Relaxed surfaces of Mn3Sn2 (Pnma)

Miller indices refer to the conventional cell with roughly a = 7.5 Å, b = 5.4 Å, c = 8.4 Å. A slab's termination, or an adsorbate's site, needn't be the most stable one. Unless it was free, the lattice is the bulk crystal's, which may come from another functional.

A (001) slab (12 Mn and 8 Sn atoms, net moment 40.6 μB), relaxed in RPBE:
20
Lattice="5.5967 0 0 0 7.6172 0 0 0 21.0595" pbc="T T F"
Sn 4.198 4.469 7.011
Mn 1.399 4.489 7.28
Mn 0.064 2.066 7.375
Mn 2.734 2.066 7.375
Sn 1.399 7.213 7.533
Sn 4.198 0.441 9.142
Mn 2.851 5.555 9.41
Mn 5.544 5.555 9.41
Mn 4.198 3.121 9.486
Sn 1.399 3.11 9.71
Sn 1.399 6.919 11.35
Mn 2.851 1.747 11.65
Mn 5.544 1.747 11.65
Mn 4.198 6.93 11.573
Sn 4.198 4.25 11.917
Sn 1.399 3.405 13.526
Mn 0.064 5.874 13.685
Mn 2.734 5.874 13.685
Mn 1.399 0.68 13.779
Sn 4.198 0.661 14.048

A (001) slab with O added as an adsorbate (24 Mn, 1 O and 16 Sn atoms, net moment 80.2 μB), relaxed in RPBE with the first 20 atoms held:
41
Lattice="5.5967 7.6172 0 -5.5967 7.6172 0 0 0 21.0595" pbc="T T F"
Sn -1.399 4.469 5.761
Sn -1.399 12.086 5.761
Mn 1.399 4.489 6.03
Mn 1.399 12.106 6.03
Mn 0.064 2.066 6.125
Mn -2.862 9.683 6.125
Mn 0.064 9.683 6.125
Mn 2.734 9.683 6.125
Sn -4.198 7.213 6.283
Sn 1.399 7.213 6.283
Sn -1.399 8.058 7.892
Sn 4.198 8.058 7.892
Mn -1.399 3.121 8.236
Mn -2.746 5.555 8.16
Mn -0.053 5.555 8.16
Mn 2.851 5.555 8.16
Mn -1.399 10.738 8.236
Mn -0.053 13.172 8.16
Sn 1.399 3.11 8.46
Sn 1.399 10.727 8.46
Sn -4.198 6.926 10.117
Sn 1.399 6.88 10.097
Mn -1.415 6.924 10.336
Mn 4.213 6.924 10.336
Mn -0.052 9.336 10.335
Mn 2.85 9.336 10.335
Mn -0.039 1.771 10.436
Mn -2.76 9.388 10.436
Sn -1.406 4.244 10.678
Sn -1.393 11.861 10.678
Sn 1.399 10.972 12.191
Sn 1.399 3.422 12.342
Mn -2.867 5.832 12.484
Mn 0.053 5.89 12.478
Mn 2.746 5.89 12.478
Mn 1.399 8.272 12.465
Mn 0.068 13.45 12.484
Mn -4.198 8.326 12.629
Sn -1.342 8.359 12.754
Sn 4.141 8.359 12.754
O -4.197 6.636 13.615

A (001) slab (24 Mn and 16 Sn atoms, net moment 80.3 μB), relaxed in RPBE with the first 20 atoms held:
40
Lattice="5.5967 7.6172 0 -5.5967 7.6172 0 0 0 21.0595" pbc="T T F"
Sn -1.399 4.469 5.761
Sn -1.399 12.086 5.761
Mn 1.399 4.489 6.03
Mn 1.399 12.106 6.03
Mn 0.064 2.066 6.125
Mn -2.862 9.683 6.125
Mn 0.064 9.683 6.125
Mn 2.734 9.683 6.125
Sn -4.198 7.213 6.283
Sn 1.399 7.213 6.283
Sn -1.399 8.058 7.892
Sn 4.198 8.058 7.892
Mn -1.399 3.121 8.236
Mn -2.746 5.555 8.16
Mn -0.053 5.555 8.16
Mn 2.851 5.555 8.16
Mn -1.399 10.738 8.236
Mn -0.053 13.172 8.16
Sn 1.399 3.11 8.46
Sn 1.399 10.727 8.46
Sn -4.198 6.93 10.091
Sn 1.399 6.92 10.091
Mn -1.4 6.934 10.32
Mn 4.198 6.934 10.32
Mn -0.056 1.752 10.399
Mn -2.743 9.369 10.399
Mn -0.054 9.365 10.399
Mn 2.852 9.365 10.399
Sn -1.397 4.255 10.659
Sn -1.401 11.872 10.659
Sn 1.399 3.41 12.275
Sn 1.399 11.023 12.279
Mn -2.862 5.879 12.426
Mn 0.066 5.88 12.429
Mn 2.732 5.88 12.429
Mn 0.064 13.496 12.426
Mn -4.198 8.298 12.521
Mn 1.399 8.297 12.507
Sn -1.398 8.283 12.794
Sn 4.196 8.283 12.794

A (001) slab (24 Mn and 16 Sn atoms, net moment 88.3 μB), relaxed in r2SCAN:
40
Lattice="5.5973 0 0 0 7.6094 0 0 0 29.7233" pbc="T T F"
Sn 4.198 4.427 6.994
Mn 1.399 4.476 7.078
Mn 0.051 1.997 7.312
Mn 2.748 1.997 7.312
Sn 1.399 7.169 7.459
Sn 4.198 0.424 9.142
Mn 2.823 5.589 9.426
Mn 5.573 5.589 9.426
Mn 4.198 3.13 9.47
Sn 1.399 3.128 9.584
Sn 1.399 6.86 11.44
Mn 2.836 1.791 11.564
Mn 5.56 1.791 11.564
Mn 4.198 6.945 11.632
Sn 4.198 4.29 11.904
Sn 1.399 3.354 13.541
Mn 1.399 0.687 13.72
Mn 0.043 5.847 13.83
Mn 2.756 5.847 13.83
Sn 4.198 0.754 13.92
Sn 4.198 4.559 15.804
Mn 0.043 2.043 15.893
Mn 2.756 2.043 15.893
Mn 1.399 4.492 16.003
Sn 1.399 7.159 16.182
Sn 4.198 0.486 17.819
Mn 4.198 3.14 18.091
Mn 2.836 5.596 18.159
Mn 5.56 5.596 18.159
Sn 1.399 3.056 18.284
Sn 1.399 6.933 20.14
Mn 2.823 1.784 20.297
Mn 5.573 1.784 20.297
Mn 4.198 6.935 20.253
Sn 4.198 4.229 20.581
Sn 1.399 3.364 22.264
Mn 0.051 5.802 22.411
Mn 2.748 5.802 22.411
Mn 1.399 0.671 22.645
Sn 4.198 0.623 22.729

A (001) slab (24 Mn and 16 Sn atoms, net moment 88.3 μB), relaxed in r2SCAN:
40
Lattice="5.5973 0 0 0 7.6094 0 0 0 29.9636" pbc="T T F"
Mn 4.198 3.081 7.148
Sn 4.198 0.383 7.164
Sn 1.399 3.157 7.362
Mn 2.874 5.505 7.515
Mn 5.522 5.505 7.515
Mn 2.808 1.79 9.425
Mn 5.588 1.79 9.425
Sn 1.399 6.854 9.388
Mn 4.198 6.911 9.658
Sn 4.198 4.227 9.82
Sn 1.399 3.329 11.441
Mn 1.399 0.661 11.671
Mn 0.038 5.821 11.78
Mn 2.761 5.821 11.78
Sn 4.198 0.792 11.851
Sn 4.198 4.539 13.761
Mn 0.041 2.02 13.857
Mn 2.758 2.02 13.857
Mn 1.399 4.475 13.913
Sn 1.399 7.142 14.147
Sn 4.198 0.467 15.817
Mn 4.198 3.134 16.05
Mn 2.839 5.589 16.107
Mn 5.557 5.589 16.107
Sn 1.399 3.07 16.203
Sn 1.399 6.817 18.112
Mn 2.837 1.789 18.184
Mn 5.559 1.789 18.184
Mn 4.198 6.949 18.293
Sn 4.198 4.28 18.522
Sn 1.399 3.382 20.143
Mn 1.399 0.699 20.306
Mn 0.009 5.82 20.539
Mn 2.79 5.82 20.539
Sn 4.198 0.755 20.576
Mn 0.076 2.104 22.449
Mn 2.723 2.104 22.449
Sn 4.198 4.453 22.602
Mn 1.399 4.528 22.816
Sn 1.399 7.227 22.799

A (011) slab (36 Mn and 24 Sn atoms, net moment 134.9 μB), relaxed in r2SCAN:
60
Lattice="7.6094 0 0 0 10.3187 0 0 0 27.3594" pbc="T T F"
Sn 6.774 1.354 7.004
Sn 4.64 6.513 7.004
Mn 5.797 4.031 7.268
Mn 5.617 9.19 7.268
Sn 3.315 2.998 8.124
Sn 0.49 8.157 8.124
Mn 1.76 0.554 8.307
Mn 0.666 3.111 8.323
Mn 2.045 5.713 8.307
Mn 3.138 8.27 8.323
Mn 4.464 5.07 9.542
Mn 6.951 10.229 9.542
Sn 4.249 0.072 9.61
Mn 5.786 2.488 9.552
Sn 7.165 5.231 9.61
Mn 5.628 7.648 9.552
Mn 2.016 4.225 10.66
Mn 1.789 9.384 10.66
Sn 0.748 1.794 10.814
Sn 3.057 6.954 10.814
Sn 4.542 3.378 11.828
Sn 6.872 8.537 11.828
Mn 5.805 0.925 11.964
Mn 5.609 6.084 11.964
Sn 0.473 5.095 12.941
Sn 3.332 10.255 12.941
Mn 0.67 0.13 13.068
Mn 2.016 2.682 13.109
Mn 3.134 5.289 13.068
Mn 1.789 7.841 13.109
Mn 4.475 1.993 14.291
Mn 5.594 4.601 14.25
Mn 6.939 7.152 14.291
Mn 5.82 9.76 14.25
Sn 7.137 2.187 14.418
Sn 4.277 7.346 14.418
Mn 2 1.198 15.395
Mn 1.805 6.357 15.395
Sn 3.067 3.904 15.531
Sn 0.737 9.064 15.531
Sn 4.553 0.329 16.546
Sn 6.861 5.488 16.546
Mn 5.594 3.058 16.7
Mn 5.821 8.217 16.7
Sn 0.445 2.051 17.749
Sn 3.36 7.211 17.749
Mn 3.146 2.212 17.817
Mn 1.824 4.794 17.807
Mn 0.659 7.372 17.817
Mn 1.981 9.954 17.807
Mn 6.943 4.172 19.036
Mn 4.471 9.331 19.036
Mn 5.565 1.57 19.052
Mn 5.849 6.729 19.052
Sn 4.294 4.285 19.236
Sn 7.12 9.444 19.236
Mn 1.813 3.251 20.092
Mn 1.992 8.411 20.092
Sn 2.969 0.769 20.356
Sn 0.835 5.928 20.356

A (101) slab (24 Mn and 16 Sn atoms, net moment 91.4 μB), relaxed in r2SCAN:
40
Lattice="5.5973 0 0 0 11.5346 0 0 0 25.327" pbc="T T F"
Sn 1.399 2.784 7.109
Mn 0.004 0.387 7.765
Mn 2.794 0.387 7.765
Sn 4.198 9.448 7.827
Sn 1.399 6.836 8.292
Mn 4.198 6.779 8.283
Mn 0.018 4.456 9.1
Mn 2.781 4.456 9.1
Sn 4.198 2.154 9.585
Mn 1.399 1.935 9.682
Sn 1.399 10.816 10.05
Mn 4.198 11.031 10.045
Mn 2.827 8.498 10.329
Mn 5.569 8.498 10.329
Sn 4.198 6.085 11.042
Mn 1.399 6.15 10.991
Sn 1.399 3.549 11.807
Mn 2.827 1.031 11.943
Mn 5.569 1.031 11.943
Sn 4.198 9.892 12.492
Sn 1.399 8.157 12.835
Mn 0.028 5.484 13.384
Mn 2.771 5.484 13.384
Sn 4.198 2.966 13.52
Sn 1.399 0.429 14.285
Mn 4.198 0.364 14.336
Mn 0.029 9.552 14.998
Mn 2.77 9.552 14.998
Mn 1.399 7.019 15.282
Sn 4.198 7.234 15.277
Mn 4.198 4.58 15.645
Sn 1.399 4.361 15.742
Mn 2.817 2.059 16.227
Mn 5.579 2.059 16.227
Sn 4.198 11.214 17.035
Mn 1.399 11.271 17.044
Sn 1.399 8.602 17.5
Mn 2.803 6.128 17.562
Mn 5.593 6.128 17.562
Sn 4.198 3.731 18.218

A (102) slab (36 Mn and 24 Sn atoms, net moment 135.8 μB), relaxed in r2SCAN:
60
Lattice="5.5973 0 0 0 17.5145 0 0 0 24.6715" pbc="T T F"
Mn 4.198 4.241 7.148
Sn 1.399 17.505 7.1
Mn 4.198 0.03 7.174
Sn 1.399 4.25 7.224
Sn 1.399 13.247 7.179
Sn 1.399 8.68 7.727
Mn 0.001 2.148 8.512
Mn 2.797 2.148 8.512
Mn 2.833 6.325 8.496
Mn 5.563 6.325 8.496
Mn 0.045 11.032 8.508
Mn 2.753 11.032 8.508
Mn 0.021 15.437 8.584
Mn 2.778 15.437 8.584
Sn 4.198 8.697 9.371
Sn 4.198 13.302 9.632
Mn 1.399 0.074 9.9
Mn 1.399 13.148 9.865
Sn 4.198 0.051 9.988
Sn 4.198 4.112 9.988
Sn 1.399 6.563 10.879
Sn 1.399 2.53 10.999
Mn 4.198 10.948 10.958
Mn 4.198 6.534 11.087
Sn 1.399 10.753 11.08
Sn 1.399 15.36 11.411
Mn 2.844 8.707 12.21
Mn 5.552 8.707 12.21
Mn 2.837 13.033 12.282
Mn 5.559 13.033 12.282
Mn 0.039 0.191 12.389
Mn 2.76 0.191 12.389
Mn 0.045 4.517 12.461
Mn 2.753 4.517 12.461
Sn 4.198 15.379 13.261
Sn 4.198 2.471 13.592
Mn 1.399 6.69 13.584
Mn 1.399 2.276 13.713
Sn 4.198 10.694 13.673
Sn 4.198 6.661 13.793
Sn 1.399 9.112 14.683
Sn 1.399 13.173 14.684
Mn 4.198 0.076 14.806
Mn 4.198 13.15 14.771
Sn 1.399 17.437 15.039
Sn 1.399 4.527 15.3
Mn 2.819 15.302 16.088
Mn 5.577 15.302 16.088
Mn 2.844 2.192 16.164
Mn 5.552 2.192 16.164
Mn 0.035 6.899 16.176
Mn 2.764 6.899 16.176
Mn 2.8 11.076 16.159
Mn 5.596 11.076 16.159
Sn 4.198 4.544 16.945
Sn 4.198 8.975 17.448
Mn 1.399 8.983 17.524
Mn 1.399 13.195 17.497
Sn 4.198 17.491 17.492
Sn 4.198 13.234 17.572

A (201) slab (36 Mn and 24 Sn atoms, net moment 138.1 μB), relaxed in r2SCAN:
60
Lattice="5.5973 0 0 0 18.9336 0 0 0 24.346" pbc="T T F"
Mn 1.399 3.587 7.029
Sn 4.198 3.661 7.032
Sn 1.399 8.566 7.343
Mn 4.198 8.66 7.436
Mn 0.052 6.017 7.574
Mn 2.747 6.017 7.574
Sn 4.198 11.371 7.677
Mn 0.012 13.771 8.416
Mn 2.787 13.771 8.416
Sn 1.399 16.388 8.517
Sn 4.198 18.293 8.69
Mn 2.81 2.056 8.922
Mn 5.586 2.056 8.922
Sn 1.399 4.484 9.706
Mn 1.399 7.216 9.777
Sn 4.198 7.154 9.81
Mn 2.824 9.684 9.766
Mn 5.572 9.684 9.766
Sn 1.399 11.991 10.246
Mn 4.198 12.185 10.272
Mn 1.399 14.661 10.66
Sn 4.198 14.865 10.678
Sn 1.399 0.77 10.955
Mn 0.024 17.172 11.013
Mn 2.775 17.172 11.013
Mn 4.198 0.676 11.08
Sn 4.198 3.392 11.138
Mn 0.026 5.824 11.809
Mn 2.773 5.824 11.809
Sn 1.399 8.591 12.089
Sn 4.198 10.342 12.257
Mn 2.824 13.109 12.537
Mn 5.572 13.109 12.537
Sn 1.399 15.541 13.208
Mn 2.823 1.762 13.333
Mn 5.573 1.762 13.333
Mn 1.399 18.258 13.266
Sn 4.198 18.163 13.391
Sn 1.399 4.069 13.668
Mn 4.198 4.273 13.686
Mn 1.399 6.749 14.074
Sn 4.198 6.943 14.1
Sn 1.399 11.779 14.536
Mn 0.025 9.25 14.58
Mn 2.773 9.25 14.58
Mn 4.198 11.717 14.569
Sn 4.198 14.45 14.64
Mn 0.012 16.878 15.424
Mn 2.787 16.878 15.424
Sn 1.399 0.64 15.656
Sn 4.198 2.546 15.829
Mn 2.811 5.163 15.93
Mn 5.585 5.163 15.93
Sn 1.399 7.563 16.669
Mn 2.85 12.916 16.772
Mn 5.546 12.916 16.772
Mn 1.399 10.274 16.911
Sn 4.198 10.367 17.003
Sn 1.399 15.273 17.314
Mn 4.198 15.347 17.317
